Relaxed surfaces of Sr4Re6O19 (Pn-3)

Miller indices refer to the conventional cell with roughly a = 9.2 Å. A slab's termination, or an adsorbate's site, needn't be the most stable one. Unless it was free, the lattice is the bulk crystal's, which may come from another functional.

A (100) slab (76 O, 24 Re and 16 Sr atoms, net moment 0.1 μB), relaxed in r2SCAN:
116
Lattice="9.2577 0 0 0.0105 9.2473 0 0 0 34.5921" pbc="T T F"
O 6.051 0.03 7.572
O 3.217 9.217 7.572
Re 4.629 0 8.583
O 4.634 4.624 8.694
O 4.678 1.832 8.902
O 4.591 7.415 8.902
Sr 7.623 1.394 9.133
Sr 1.645 7.853 9.133
O 0 0 10.115
Re 4.623 3.419 10.199
O 6.624 3.359 10.165
Re 4.646 5.828 10.199
O 2.645 5.888 10.165
O 5.96 0.009 10.286
O 2.649 3.278 10.302
O 6.619 5.969 10.302
O 3.308 9.238 10.286
O 9.235 3.037 10.414
O 0.033 6.211 10.414
Re 1.232 4.6 10.525
Re 8.037 4.647 10.525
Sr 1.33 1.29 11.572
O 4.582 1.897 11.591
O 4.686 7.35 11.591
Sr 7.938 7.957 11.572
Re 4.629 0 11.7
O 4.634 4.624 11.775
O 1.397 4.579 12.355
O 7.871 4.668 12.355
O 3.393 0.052 13.109
O 5.875 9.195 13.109
O 0 0 13.382
O 0.083 2.685 13.625
Sr 3.351 3.264 13.644
Sr 5.917 5.983 13.644
O 9.185 6.563 13.625
Re 0.005 4.624 13.795
Re 0.001 1.255 14.949
O 1.925 1.303 14.923
O 7.343 7.945 14.923
Re 0.009 7.992 14.949
Re 5.9 0.001 15.039
O 7.34 1.305 15.02
O 4.632 1.546 15.032
O 1.571 4.62 14.988
O 4.634 4.624 14.956
O 7.697 4.627 14.988
O 4.636 7.702 15.032
O 1.929 7.942 15.02
Re 3.368 9.246 15.039
Re 0.005 4.624 16.207
O 9.193 2.683 16.295
Sr 5.941 3.304 16.322
Sr 3.328 5.943 16.322
O 0.075 6.565 16.295
O 0 0 16.495
O 5.95 0.048 16.932
O 3.318 9.199 16.932
O 7.942 4.576 17.66
O 1.327 4.672 17.66
O 4.634 4.624 18.097
Sr 7.951 1.32 18.27
O 4.699 1.941 18.297
O 4.569 7.306 18.297
Sr 1.317 7.928 18.27
Re 4.629 0 18.385
O 0 0 19.636
O 3.063 0.004 19.604
O 9.26 3.078 19.56
O 6.552 3.318 19.572
Re 4.633 3.369 19.643
Re 1.277 4.625 19.553
Re 7.992 4.622 19.553
O 2.716 5.929 19.572
Re 4.635 5.879 19.643
O 0.008 6.169 19.56
O 6.205 9.244 19.604
O 2.709 3.321 19.669
O 6.559 5.926 19.669
Re 4.629 0 20.797
Sr 1.283 1.36 20.948
Sr 7.985 7.888 20.948
O 4.551 1.939 20.967
O 4.717 7.308 20.967
O 4.634 4.624 21.21
O 1.241 4.572 21.483
O 8.027 4.675 21.483
O 3.237 0.045 22.237
O 6.031 9.203 22.237
O 0 0 22.817
Re 0.005 4.624 22.893
O 0.052 2.727 23.001
Sr 3.304 3.334 23.02
Sr 5.964 5.914 23.02
O 9.216 6.521 23.001
Re 3.403 0.023 24.067
Re 5.866 9.224 24.067
O 4.657 1.587 24.178
O 4.611 7.66 24.178
O 1.985 1.346 24.29
O 1.337 4.633 24.306
O 7.932 4.615 24.306
O 7.283 7.902 24.29
Re 0.011 1.204 24.393
O 7.268 1.264 24.427
O 2 7.983 24.427
Re 9.257 8.043 24.393
O 4.634 4.624 24.477
Sr 6.269 3.23 25.459
Sr 3 6.018 25.459
O 9.214 2.792 25.69
O 0.054 6.456 25.69
O 0 0 25.898
Re 0.005 4.624 26.009
O 7.841 4.593 27.02
O 1.427 4.654 27.02

A (100) slab (76 O, 24 Re and 16 Sr atoms, net moment 0.2 μB), relaxed in r2SCAN:
116
Lattice="9.2577 0 0 0.0105 9.2473 0 0 0 32.9948" pbc="T T F"
O 7.904 4.441 7.823
O 1.364 4.806 7.823
O 4.634 4.624 8.196
O 4.824 1.807 8.301
O 4.444 7.44 8.301
Sr 7.737 1.641 8.376
Sr 1.531 7.606 8.376
Re 4.629 0 8.745
O 0 0 9.251
O 2.921 0.13 9.362
O 6.348 9.117 9.362
Re 1.317 4.58 9.544
Re 7.951 4.667 9.544
O 0.005 3.104 9.62
O 9.263 6.143 9.62
O 2.697 3.273 9.699
Re 4.662 3.413 9.7
Re 4.606 5.835 9.7
O 6.571 5.974 9.699
O 6.563 3.301 9.766
O 2.705 5.947 9.766
Sr 1.262 1.316 10.812
Sr 8.007 7.931 10.812
Re 4.629 0 11.107
O 4.523 1.973 11.074
O 4.746 7.274 11.074
O 4.634 4.624 11.257
O 1.304 4.56 11.513
O 7.964 4.688 11.513
O 3.134 0.015 12.168
O 6.134 9.232 12.168
O 0 0 12.609
O 0.069 2.705 12.87
Sr 3.265 3.325 12.92
Re 0.005 4.624 12.934
Sr 6.003 5.922 12.92
O 9.199 6.542 12.87
O 1.911 1.289 14.121
O 7.357 7.958 14.121
Re 5.854 0.009 14.218
Re 0.003 1.264 14.165
O 7.352 1.313 14.223
O 4.613 1.557 14.199
O 4.634 4.624 14.246
O 7.717 4.592 14.209
O 1.551 4.656 14.209
O 4.656 7.69 14.199
O 1.916 7.934 14.223
Re 9.265 7.983 14.165
Re 3.415 9.238 14.218
Re 0.005 4.624 15.435
O 9.226 2.697 15.498
Sr 5.945 3.289 15.535
Sr 3.323 5.958 15.535
O 0.042 6.55 15.498
O 0 0 15.692
O 5.973 0.068 16.116
O 3.296 9.179 16.116
O 7.919 4.556 16.879
O 1.349 4.692 16.879
O 4.634 4.624 17.303
Sr 7.947 1.335 17.459
O 4.666 1.927 17.497
O 4.602 7.321 17.497
Sr 1.321 7.913 17.459
Re 4.629 0 17.56
O 0 0 18.748
O 6.174 0.032 18.785
O 0.021 3.066 18.796
O 6.54 3.31 18.772
Re 4.631 3.36 18.83
Re 1.23 4.633 18.777
Re 8.038 4.614 18.777
O 2.729 5.937 18.772
Re 4.637 5.888 18.83
O 9.247 6.181 18.796
O 3.094 9.215 18.785
O 2.723 3.335 18.874
O 6.545 5.913 18.874
Re 4.629 0 20.061
Sr 1.369 1.298 20.075
O 4.565 1.919 20.125
O 4.703 7.329 20.125
Sr 7.9 7.949 20.075
O 4.634 4.624 20.386
O 1.5 4.609 20.827
O 7.768 4.639 20.827
O 3.33 0.064 21.482
O 5.938 9.183 21.482
O 0 0 21.738
O 0.112 2.65 21.92
Re 0.005 4.624 21.888
O 9.157 6.597 21.92
Sr 3.373 3.308 22.183
Sr 5.896 5.94 22.183
O 7.329 1.323 23.228
O 1.94 7.924 23.228
Re 9.23 1.211 23.294
O 1.937 1.351 23.296
O 7.331 7.897 23.296
Re 0.038 8.036 23.294
O 4.629 1.519 23.375
O 4.64 7.728 23.375
Re 3.317 0.043 23.45
Re 5.951 9.204 23.45
O 1.713 4.494 23.633
O 7.555 4.754 23.633
O 4.634 4.624 23.744
Re 0.005 4.624 24.25
Sr 6.154 2.983 24.619
Sr 3.114 6.265 24.619
O 9.067 2.817 24.694
O 0.201 6.431 24.694
O 0 0 24.799
O 5.988 0.183 25.171
O 3.281 9.065 25.171
